Relaxed structures: I4/mmm Sr3Ti2O7(001) on P63/mmc WSe2(0001)

3 cells of Sr3Ti2O7(001) on 5 of WSe2(0001), with [1-10] along [1-100]; the film is strained by +3.7% and −0.2% in the plane and −0.9% along its normal. The learned potential PET-MAD placed the film on the substrate, for up to three pairs of terminations. DFT then relaxed up to 6 Å on each side of the interface, with the rest of the substrate held and the rest of the film rigid, and the same atoms of each slab alone.

The strained slab of I4/mmm Sr3Ti2O7(001) alone (42 O, 18 Sr and 12 Ti atoms), relaxed in r2SCAN+rVV10:
72
Lattice="0 5.7146 0 -8.2483 -2.8573 0 0 0 32" pbc="T T F"
O -3.284 0.448 7.1
O -6.032 3.304 7.1
O -0.534 3.303 7.1
Sr -6.031 0.587 7.322
Sr -0.533 0.586 7.323
Sr -3.282 3.443 7.322
O -7.4 -0.935 9.032
O -4.665 -0.936 9.031
Ti -3.281 0.573 8.99
O -7.415 1.922 9.032
O -4.651 1.922 9.033
O -1.916 1.922 9.032
Ti -6.031 3.43 8.99
Ti -0.532 3.43 8.99
O -1.901 4.78 9.032
Sr -6.032 0.535 10.992
O -3.283 0.476 10.974
Sr -0.533 0.535 10.993
O -6.033 3.333 10.973
O -0.534 3.334 10.973
Sr -3.283 3.392 10.993
O -7.408 -0.934 12.898
O -4.658 -0.934 12.898
Ti -3.282 0.497 12.93
O -7.407 1.923 12.898
O -4.659 1.923 12.898
O -1.908 1.923 12.898
Ti -6.031 3.354 12.93
Ti -0.532 3.354 12.93
O -1.909 4.78 12.898
Sr -6.032 0.496 14.662
Sr -0.533 0.496 14.662
Sr -3.282 3.354 14.662
O -3.283 0.495 14.867
O -6.032 3.352 14.867
O -0.533 3.352 14.867
O -6.032 0.492 17.132
O -0.533 0.492 17.132
O -3.283 3.349 17.132
Sr -3.282 0.498 17.336
Sr -6.032 3.355 17.336
Sr -0.533 3.355 17.336
O -7.407 -0.935 19.101
O -4.659 -0.935 19.1
Ti -6.031 0.496 19.069
Ti -0.533 0.496 19.069
O -7.408 1.922 19.1
O -4.658 1.922 19.101
O -1.909 1.922 19.1
Ti -3.282 3.353 19.069
O -1.908 4.78 19.101
O -6.036 0.492 21.021
Sr -3.274 0.5 21.006
O -0.537 0.492 21.021
O -3.287 3.349 21.021
Sr -6.023 3.357 21.006
Sr -0.524 3.357 21.006
O -7.406 -0.939 22.97
O -4.654 -0.931 22.971
Ti -6.011 0.505 23.013
Ti -0.512 0.504 23.013
O -7.404 1.926 22.971
O -4.657 1.918 22.97
O -1.905 1.926 22.971
Ti -3.261 3.362 23.013
O -1.907 4.775 22.97
Sr -3.265 0.501 24.671
Sr -6.015 3.359 24.671
Sr -0.516 3.359 24.671
O -6.04 0.489 24.898
O -0.541 0.489 24.898
O -3.291 3.346 24.898
